Relaxed crystal structures

Hf3Pt12In (P4/mmm), relaxed in r2SCAN:
{"group": "P4/mmm", "cell": {"a": 4.004, "c": 16.029}, "sites": [["Hf", "1a", 0, 0, 0], ["Hf", "2g", 0, 0, 0.2516], ["Pt", "1c", 0.5, 0.5, 0], ["Pt", "1d", 0.5, 0.5, 0.5], ["Pt", "2h", 0.5, 0.5, 0.248], ["Pt", "4i", 0, 0.5, 0.124], ["Pt", "4i", 0, 0.5, 0.371], ["In", "1b", 0, 0, 0.5]]}

Hf2NiPt5 (Amm2), relaxed in r2SCAN:
{"group": "Amm2", "cell": {"a": 4.575, "b": 5.607, "c": 9.703}, "sites": [["Hf", "2a", 0, 0, 0.3333], ["Hf", "2b", 0.5, 0, 0.6678], ["Ni", "2a", 0, 0, 0.8398], ["Pt", "4d", 0, 0.2524, 0.5822], ["Pt", "2b", 0.5, 0, 0.1631], ["Pt", "4e", 0.5, 0.2582, 0.4138]]}

Hf2CoPt5 (Amm2), relaxed in r2SCAN:
{"group": "Amm2", "cell": {"a": 4.614, "b": 5.608, "c": 9.695}, "sites": [["Hf", "2a", 0, 0, 0.3333], ["Hf", "2b", 0.5, 0, 0.665], ["Co", "2a", 0, 0, 0.8413], ["Pt", "4d", 0, 0.2513, 0.583], ["Pt", "2b", 0.5, 0, 0.1631], ["Pt", "4e", 0.5, 0.258, 0.4125]]}

Hf3Ni3Pt9In (P-6m2), relaxed in r2SCAN:
{"group": "P-6m2", "cell": {"a": 5.603, "c": 9.031}, "sites": [["In", "1c", "1/3", "2/3", 0], ["Ni", "3j", 0.8198, 0.1802, 0], ["Hf", "2g", 0, 0, 0.2437], ["Pt", "6n", 0.5022, 0.4978, 0.2422], ["Hf", "1f", "2/3", "1/3", 0.5], ["Pt", "3k", 0.1692, 0.8308, 0.5]]}
